Relaxed structures from a DFT study of one added water molecule (whole or as two hydroxyls) in amorphous In-Ga-Zn oxide (In:Ga:Zn = 1:3:6)

They can include metastable forms and reference structures, such as a clean host or a free molecule. Learned potentials proposed many of the starting structures, and made any amorphous part.

A periodic cell (Ga21H2In7O85Zn42), relaxed in r2SCAN:
157
Lattice="12.533 0 0 0 12.533 0 0 0 12.533" pbc="T T T"
Zn 12.195 8.699 0.038
Zn 10.725 2.579 0.159
Ga 12.336 5.56 0.152
Ga 5.735 9.791 0.164
O 1.606 5.29 0.255
Zn 8.136 0.58 0.38
Zn 9.767 10.289 0.465
Zn 2.711 11.061 0.495
In 8.271 4.467 0.561
O 6.229 4.915 0.789
O 2.754 2.683 0.946
O 3.795 7.527 0.878
O 8.147 9.4 0.932
O 11.656 10.428 0.905
O 11.442 4.213 1.032
O 11.336 1.089 1.235
O 8.471 2.479 1.205
O 11.966 7.1 1.197
Zn 4.733 1.085 1.44
Zn 2.647 6.146 1.554
O 1.89 9.664 1.584
O 6.691 0.312 1.696
H 2.187 2.92 1.691
O 3.17 12.425 1.827
O 5.192 10.014 1.896
O 8.82 5.645 2.24
Zn 10.363 6.72 2.228
Zn 5.42 4.224 2.364
Zn 0.285 10.39 2.442
In 3.492 8.904 2.642
Zn 7.296 1.891 2.688
Zn 8.044 8.873 2.743
O 5.181 2.394 2.81
Zn 12.038 4.086 2.88
O 3.969 5.36 2.908
Zn 6.026 11.472 2.874
Ga 11.469 0.821 3.007
Zn 0.259 7.415 3.03
O 9.917 8.415 3.092
O 0.352 12.191 3.223
O 2.065 7.019 3.273
Ga 2.196 12.366 3.365
O 11.608 5.907 3.637
O 9.817 0.286 3.653
O 1.301 4.008 3.723
O 11.438 2.476 3.901
Ga 8.081 5.862 3.926
O 0 9.163 3.939
O 7.506 10.484 3.854
O 6.498 4.924 4.01
O 7.265 7.549 3.954
Ga 2.483 5.337 4.068
Zn 5.298 6.495 4.068
O 5.088 0.09 4.336
O 2.484 1.395 4.307
Ga 4.28 1.789 4.326
O 4.54 8.289 4.297
O 2.634 10.805 4.325
O 7.709 2.205 4.502
Ga 8.972 11.456 4.471
Zn 9.603 2.149 4.63
Ga 10.792 8.908 4.582
Zn 0.953 2.542 4.959
Zn 1.286 9.796 5.327
Zn 6.544 3.437 5.376
O 9.272 5.418 5.355
Ga 11.121 5.878 5.4
In 6.424 8.984 5.352
O 10.101 10.354 5.452
O 4.657 3.017 5.65
O 3.189 5.599 5.727
Zn 3.851 11.438 5.673
Zn 6.398 12.497 5.729
O 11.149 7.652 5.893
Zn 3.634 7.545 6.04
O 8.29 12.137 6.048
O 5.532 10.696 6.232
O 0.051 1.311 6.294
O 5.568 7.192 6.324
O 11.867 4.657 6.481
O 2.18 8.571 6.523
O 9.531 2.691 6.621
Ga 3.615 4.072 6.766
O 1.949 3.308 6.919
O 7.114 4.511 6.925
O 7.798 9.344 6.924
O 0.246 10.515 6.909
O 3.452 0.249 7.005
Ga 8.948 4.444 6.968
Zn 11.452 2.754 7.081
O 6.359 1.151 7.305
Zn 11.661 8.794 7.32
Ga 9.232 10.715 7.262
Ga 12.224 12.25 7.264
Zn 1.962 1.4 7.362
Ga 6.067 5.919 7.487
In 8.438 0.992 7.627
O 10.447 12.235 7.762
Zn 0.75 4.645 7.854
Zn 6.437 10.562 7.988
Ga 4.737 0.911 8.142
O 4.55 5.027 8.125
Zn 1.645 9.279 8.156
O 10.057 9.332 8.284
Zn 8.358 8.297 8.436
O 0.77 0.467 8.679
O 9.428 5.09 8.659
O 8.025 11.526 8.657
O 12.045 3.394 8.848
O 4 2.404 8.86
O 7.036 6.73 8.891
O 5.172 9.5 8.925
O 1.589 5.896 9.04
O 12.521 8.374 9.004
O 9.283 1.714 9.316
O 2.349 10.358 9.492
Zn 3.405 5.882 9.586
O 4.919 12.208 9.568
Zn 5.139 3.626 9.725
Zn 10.496 0.263 9.82
Ga 8.008 5.412 9.817
Zn 0.343 2.033 9.91
O 7.037 3.851 9.95
Ga 4.088 10.544 9.917
H 2.804 2.384 9.999
Zn 10.791 4.338 9.983
Zn 5.946 8.182 10.039
Zn 11.04 9.485 9.976
Zn 1.07 11.62 10.043
Ga 0.494 6.953 10.082
O 7.888 9.041 10.154
O 11.679 11.269 10.354
Ga 8.218 2.529 10.525
O 4.182 7.332 10.546
Zn 8.119 10.998 10.559
O 2.08 2.471 10.694
O 11.818 5.77 10.909
O 11.517 1.457 11.13
O 4.184 4.696 11.067
Ga 5.695 0.208 11.185
O 7.185 1.257 11.27
O 9.489 3.585 11.406
O 8.299 6.012 11.528
O 1.096 7.989 11.49
O 10.399 8.764 11.657
O 6.494 11.144 11.694
Zn 2.936 8.342 11.773
O 3.978 10.098 11.777
In 8.422 8.03 11.896
O 9.363 11.905 11.926
O 1.42 12.133 11.941
Zn 2.662 3.927 11.958
O 4.392 0.991 12.105
O 6.248 8.089 12.09
Zn 2.47 1.167 12.272
In 5.114 6.284 12.251
In 11.823 12.238 12.312

A periodic cell (Ga21H2In7O85Zn42), relaxed in HSE06:
157
Lattice="12.533 0 0 0 12.533 0 0 0 12.533" pbc="T T T"
Zn 12.173 8.679 0.036
Ga 5.705 9.788 0.146
Zn 10.706 2.576 0.173
O 1.603 5.301 0.241
Ga 12.335 5.554 0.154
Zn 8.12 0.583 0.354
Zn 9.785 10.308 0.395
Zn 2.728 11.077 0.515
In 8.253 4.478 0.551
O 6.223 4.93 0.771
O 2.747 2.699 0.94
O 3.797 7.522 0.866
O 8.202 9.379 0.925
O 11.669 10.431 0.893
O 11.464 4.198 1.033
O 11.266 1.047 1.239
O 8.46 2.496 1.179
O 11.966 7.088 1.203
Zn 4.747 1.079 1.45
Zn 2.639 6.151 1.547
O 1.921 9.677 1.609
O 6.704 0.31 1.7
H 2.182 2.928 1.683
O 3.188 12.43 1.85
O 5.194 10.013 1.883
O 8.818 5.634 2.232
Zn 10.37 6.696 2.244
Zn 5.411 4.234 2.351
Zn 0.294 10.387 2.44
In 3.516 8.882 2.617
Zn 7.308 1.898 2.676
Zn 8.07 8.878 2.74
O 5.189 2.404 2.807
Zn 12.046 4.077 2.888
O 3.966 5.367 2.898
Zn 6.042 11.464 2.873
Ga 11.464 0.811 3.006
Zn 0.253 7.412 3.047
O 9.916 8.371 3.129
O 0.366 12.206 3.181
O 2.058 7.008 3.261
Ga 2.202 12.375 3.375
O 9.837 0.273 3.695
O 1.311 4.004 3.72
O 11.614 5.895 3.652
O 11.454 2.459 3.898
Ga 8.083 5.867 3.917
O 7.263 7.551 3.948
O 12.523 9.167 3.942
O 7.521 10.482 3.851
O 6.505 4.932 3.992
Ga 2.485 5.335 4.054
Zn 5.3 6.492 4.068
O 5.105 0.102 4.339
O 2.498 1.402 4.311
Ga 4.291 1.793 4.321
O 4.539 8.29 4.28
O 2.612 10.842 4.362
O 7.727 2.225 4.484
Ga 8.976 11.447 4.49
Ga 10.793 8.898 4.596
Zn 9.615 2.127 4.656
Zn 0.954 2.532 4.954
In 6.43 8.969 5.344
Zn 1.275 9.813 5.338
Zn 6.55 3.449 5.354
O 9.269 5.422 5.355
Ga 11.117 5.873 5.41
O 10.094 10.338 5.462
O 4.664 3.022 5.643
O 3.192 5.601 5.707
Zn 3.861 11.455 5.678
Zn 6.402 12.497 5.743
O 11.162 7.644 5.899
Zn 3.621 7.552 6.016
O 8.296 12.137 6.056
O 5.541 10.681 6.204
O 0.047 1.309 6.314
O 5.562 7.191 6.311
O 11.863 4.658 6.489
O 2.183 8.588 6.524
O 9.525 2.687 6.639
Ga 3.617 4.082 6.744
O 1.964 3.311 6.929
O 7.112 4.523 6.908
O 7.798 9.331 6.913
O 0.229 10.523 6.923
O 3.467 0.261 7.016
Ga 8.941 4.44 6.964
Zn 11.45 2.76 7.097
O 6.372 1.134 7.327
Zn 11.652 8.793 7.327
Ga 9.231 10.709 7.271
Ga 12.208 12.255 7.294
Zn 1.962 1.395 7.363
Ga 6.062 5.92 7.474
In 8.444 0.97 7.647
O 10.436 12.223 7.788
Zn 0.754 4.637 7.862
Zn 6.432 10.54 7.961
O 4.545 5.029 8.108
Ga 4.745 0.919 8.155
Zn 1.634 9.285 8.158
O 10.05 9.329 8.29
Zn 8.358 8.29 8.428
O 8.013 11.507 8.645
O 0.769 0.471 8.687
O 9.414 5.094 8.652
O 4.012 2.392 8.897
O 12.041 3.401 8.862
O 7.028 6.722 8.878
O 5.173 9.51 8.933
O 1.586 5.9 9.05
O 12.522 8.367 9.003
O 9.262 1.693 9.335
O 2.354 10.37 9.481
Zn 3.408 5.884 9.577
O 4.912 12.212 9.577
Zn 5.135 3.637 9.738
Ga 8.001 5.415 9.812
Zn 10.446 0.238 9.91
Zn 0.328 2.03 9.918
O 7.036 3.859 9.942
Ga 4.085 10.552 9.912
H 2.803 2.389 9.994
Zn 10.782 4.358 9.982
Zn 5.944 8.178 10.031
Zn 11.059 9.492 9.968
Zn 1.078 11.626 10.05
Ga 0.492 6.953 10.088
O 7.878 9.018 10.15
O 11.696 11.268 10.39
Ga 8.207 2.54 10.523
O 4.188 7.332 10.543
Zn 8.073 10.972 10.54
O 2.079 2.478 10.684
O 11.818 5.777 10.916
O 4.182 4.713 11.072
Ga 5.69 0.211 11.183
O 11.525 1.451 11.16
O 7.16 1.279 11.266
O 9.475 3.596 11.402
O 8.293 6.022 11.52
O 1.09 7.997 11.485
O 10.395 8.757 11.636
O 6.475 11.146 11.698
Zn 2.933 8.338 11.76
O 3.966 10.098 11.77
Zn 2.651 3.936 11.947
In 8.42 8.03 11.891
O 9.335 11.909 11.858
O 1.445 12.148 11.95
O 4.4 0.98 12.119
O 6.246 8.096 12.093
In 5.115 6.296 12.242
Zn 2.49 1.191 12.255
In 11.88 12.246 12.333

A periodic cell (Ga21H2In7O85Zn42), relaxed in r2SCAN:
157
Lattice="12.533 0 0 0 12.533 0 0 0 12.533" pbc="T T T"
Zn 12.205 8.673 0.074
Zn 10.671 2.549 0.211
Ga 12.324 5.498 0.211
Ga 5.707 9.852 0.153
Zn 8.154 0.601 0.349
O 1.591 5.031 0.327
Zn 9.829 10.362 0.362
In 8.28 4.499 0.547
Zn 2.726 11.162 0.534
O 6.241 4.965 0.749
O 3.743 7.486 0.838
O 8.219 9.472 0.918
O 11.705 10.432 0.894
H 1.665 3.436 0.99
O 11.396 4.183 1.09
O 1.813 2.479 1.205
O 8.468 2.5 1.198
O 12.018 7.061 1.227
O 11.156 0.99 1.268
Zn 4.84 0.939 1.495
Zn 2.666 6.049 1.526
O 1.929 9.7 1.581
O 6.758 0.274 1.718
O 5.208 10.006 1.902
O 3.237 12.429 1.905
H 2.121 2.445 2.125
O 8.841 5.662 2.228
Zn 10.401 6.705 2.249
Zn 5.479 4.233 2.323
Zn 0.305 10.364 2.459
In 3.503 8.845 2.598
Zn 7.33 1.898 2.68
O 5.175 2.405 2.74
Zn 8.111 8.878 2.708
Zn 12.046 4.059 2.932
O 3.989 5.308 2.89
Zn 6.075 11.428 2.902
Ga 11.478 0.819 3.03
Zn 0.3 7.372 3.081
O 9.966 8.401 3.109
O 2.107 6.965 3.25
O 0.376 12.196 3.17
Ga 2.208 12.361 3.405
O 9.847 0.274 3.717
O 11.623 5.894 3.668
O 1.306 4.019 3.775
O 11.428 2.466 3.924
Ga 8.12 5.875 3.922
O 7.301 7.558 3.916
O 7.559 10.46 3.854
O 6.542 4.924 3.98
Zn 5.326 6.481 4.038
O 0.048 9.14 3.962
Ga 2.543 5.301 4.111
O 2.499 1.454 4.231
O 5.117 0.109 4.312
Ga 4.306 1.807 4.28
O 4.546 8.259 4.262
O 2.622 10.835 4.398
O 7.691 2.153 4.515
Ga 9.018 11.423 4.496
Ga 10.837 8.887 4.603
Zn 9.598 2.111 4.656
Zn 1.018 2.574 5.052
In 6.468 8.986 5.316
Zn 6.566 3.45 5.357
O 9.297 5.417 5.364
Ga 11.152 5.862 5.436
Zn 1.319 9.774 5.374
O 10.154 10.333 5.477
O 4.691 3.023 5.588
Zn 6.47 0.029 5.665
Zn 3.896 11.469 5.679
O 3.26 5.528 5.767
O 11.188 7.638 5.921
Zn 3.655 7.484 6.01
O 8.331 12.121 6.056
O 5.583 10.712 6.16
O 0.05 1.285 6.311
O 5.62 7.24 6.289
O 11.902 4.66 6.53
O 9.533 2.687 6.63
O 2.21 8.517 6.556
O 1.944 3.288 6.905
Ga 3.708 3.933 6.895
O 7.126 4.528 6.907
O 7.84 9.342 6.919
O 3.452 0.269 7.008
Ga 8.96 4.441 6.977
O 0.276 10.492 6.965
Zn 11.459 2.738 7.078
O 6.417 1.109 7.299
Ga 9.275 10.699 7.284
Ga 12.226 12.237 7.313
Ga 6.13 5.976 7.447
Zn 11.701 8.768 7.354
Zn 1.956 1.405 7.458
In 8.493 0.963 7.65
O 10.455 12.2 7.82
Zn 0.782 4.564 7.928
Zn 6.473 10.599 7.897
Ga 4.764 0.989 8.072
O 4.582 5.199 8.099
Zn 1.699 9.295 8.169
O 10.098 9.313 8.32
O 4.165 2.67 8.438
Zn 8.389 8.306 8.447
O 8.031 11.521 8.647
O 0.763 0.46 8.712
O 9.427 5.095 8.666
O 11.998 3.372 8.857
O 7.066 6.779 8.875
O 0.054 8.303 9.021
O 5.216 9.671 8.956
O 1.639 5.668 9.339
O 9.272 1.702 9.361
Zn 3.521 6.145 9.423
O 2.361 10.345 9.541
O 4.759 12.427 9.63
Zn 5.093 3.751 9.687
Ga 8.008 5.45 9.815
O 7.014 3.903 9.944
Ga 4.092 10.671 9.94
Zn 10.39 0.201 10.013
Zn 0.281 2.022 9.963
Zn 10.77 4.315 10.003
Zn 5.976 8.297 10.031
Zn 11.094 9.494 9.997
Ga 0.487 6.913 10.146
Zn 1.096 11.637 10.068
O 7.889 9.058 10.166
O 11.726 11.258 10.442
Ga 8.188 2.574 10.509
O 4.202 7.506 10.509
Zn 8.02 11.011 10.535
O 1.892 2.603 10.732
O 4.161 4.843 10.987
O 11.823 5.722 10.965
Zn 2.289 4.354 11.145
Ga 5.634 0.341 11.213
O 11.464 1.437 11.202
O 7.148 1.336 11.301
O 9.468 3.605 11.414
O 8.309 6.055 11.522
O 1.116 7.907 11.562
O 10.432 8.747 11.659
O 6.404 11.232 11.665
Zn 2.924 8.437 11.767
O 3.96 10.171 11.798
O 9.298 11.92 11.803
In 8.433 8.065 11.918
O 1.528 12.233 11.932
Zn 2.506 1.418 12.064
O 6.249 8.149 12.116
O 4.392 1.17 12.203
In 5.116 6.334 12.209
In 11.993 12.285 12.384

A periodic cell (Ga21H2In7O85Zn42), relaxed in HSE06:
157
Lattice="12.533 0 0 0 12.533 0 0 0 12.533" pbc="T T T"
Zn 12.187 8.658 0.074
Ga 5.68 9.849 0.134
Zn 10.66 2.549 0.228
Ga 12.324 5.492 0.213
Zn 8.132 0.598 0.338
O 1.588 5.03 0.321
Zn 9.841 10.356 0.335
In 8.267 4.505 0.54
Zn 2.729 11.166 0.55
O 6.236 4.974 0.729
O 3.745 7.471 0.824
O 8.258 9.434 0.917
O 11.716 10.432 0.889
H 1.662 3.451 0.976
O 11.408 4.179 1.095
O 1.819 2.503 1.205
O 8.458 2.512 1.181
O 12.02 7.049 1.231
O 11.142 0.97 1.271
Zn 4.837 0.952 1.499
Zn 2.662 6.043 1.524
O 1.955 9.702 1.608
O 6.751 0.272 1.718
O 5.207 9.999 1.885
O 3.247 12.429 1.92
H 2.107 2.48 2.127
O 8.836 5.653 2.221
Zn 5.475 4.246 2.313
Zn 10.411 6.678 2.263
Zn 0.317 10.365 2.46
In 3.527 8.816 2.571
Zn 7.33 1.897 2.671
O 5.183 2.416 2.74
Zn 8.13 8.874 2.715
Zn 12.05 4.047 2.943
O 3.988 5.311 2.885
Zn 6.081 11.417 2.896
Ga 11.475 0.81 3.029
Zn 0.299 7.369 3.093
O 9.966 8.361 3.137
O 0.386 12.206 3.147
O 2.103 6.95 3.241
Ga 2.21 12.373 3.412
O 9.86 0.254 3.732
O 11.632 5.883 3.682
O 1.316 4.015 3.777
O 11.427 2.45 3.918
Ga 8.122 5.878 3.916
O 7.3 7.556 3.923
O 7.567 10.456 3.851
O 6.549 4.929 3.966
O 0.041 9.141 3.962
Ga 2.548 5.296 4.104
Zn 5.329 6.476 4.053
O 2.516 1.462 4.232
O 4.543 8.257 4.246
O 5.131 0.118 4.314
Ga 4.319 1.81 4.276
O 2.6 10.877 4.436
O 7.703 2.163 4.501
Ga 9.019 11.414 4.506
Ga 10.839 8.877 4.611
Zn 9.603 2.094 4.668
Zn 1.042 2.574 5.062
Zn 6.573 3.459 5.34
In 6.472 8.977 5.313
O 9.296 5.419 5.363
Ga 11.149 5.859 5.442
Zn 1.312 9.785 5.379
O 10.145 10.316 5.479
O 4.701 3.02 5.587
Zn 6.473 0.025 5.675
Zn 3.905 11.486 5.687
O 3.27 5.525 5.752
O 11.2 7.631 5.923
Zn 3.641 7.487 5.992
O 5.59 10.7 6.141
O 8.336 12.12 6.058
O 0.056 1.288 6.327
O 5.615 7.243 6.278
O 11.9 4.661 6.534
O 9.527 2.684 6.643
O 2.215 8.533 6.559
O 1.958 3.291 6.914
Ga 3.719 3.929 6.891
O 7.128 4.543 6.892
O 7.838 9.335 6.91
O 3.462 0.278 7.024
Ga 8.955 4.438 6.973
O 0.262 10.497 6.973
Zn 11.455 2.743 7.089
O 6.428 1.084 7.318
Ga 9.276 10.696 7.285
Ga 12.219 12.242 7.325
Ga 6.128 5.982 7.436
Zn 11.692 8.763 7.36
Zn 1.953 1.398 7.465
In 8.498 0.946 7.66
O 10.45 12.198 7.814
Zn 0.784 4.559 7.932
Zn 6.475 10.59 7.879
Ga 4.772 0.997 8.079
O 4.583 5.206 8.086
Zn 1.681 9.31 8.167
O 10.093 9.313 8.319
O 4.189 2.679 8.432
Zn 8.387 8.309 8.442
O 8.035 11.508 8.64
O 0.753 0.462 8.72
O 9.417 5.1 8.659
O 11.995 3.379 8.867
O 7.064 6.774 8.865
O 0.053 8.3 9.022
O 5.223 9.692 8.969
O 1.635 5.679 9.342
O 9.252 1.686 9.368
Zn 3.522 6.138 9.419
O 2.365 10.37 9.524
O 4.754 12.439 9.638
Zn 5.099 3.764 9.687
Ga 8.004 5.453 9.81
O 7.019 3.906 9.937
Ga 4.088 10.686 9.935
Zn 0.271 2.025 9.975
Zn 10.762 4.334 10
Zn 5.973 8.3 10.023
Zn 11.098 9.499 9.992
Zn 10.373 0.2 10.054
Zn 1.091 11.643 10.08
Ga 0.486 6.917 10.15
O 7.886 9.046 10.165
Ga 8.184 2.578 10.51
O 4.207 7.501 10.503
Zn 7.992 10.999 10.529
O 11.725 11.26 10.464
O 1.888 2.603 10.735
O 4.162 4.853 10.985
O 11.827 5.728 10.971
Zn 2.291 4.354 11.142
Ga 5.627 0.347 11.217
O 11.462 1.433 11.223
O 7.135 1.345 11.295
O 9.456 3.614 11.411
O 8.305 6.061 11.514
O 1.112 7.919 11.555
O 10.429 8.738 11.644
O 6.385 11.234 11.667
Zn 2.927 8.428 11.754
O 3.946 10.172 11.788
O 9.274 11.909 11.791
In 8.43 8.063 11.909
O 1.526 12.237 11.947
Zn 2.504 1.424 12.067
O 6.244 8.153 12.109
O 4.389 1.17 12.207
In 5.118 6.341 12.197
In 12.007 12.289 12.397
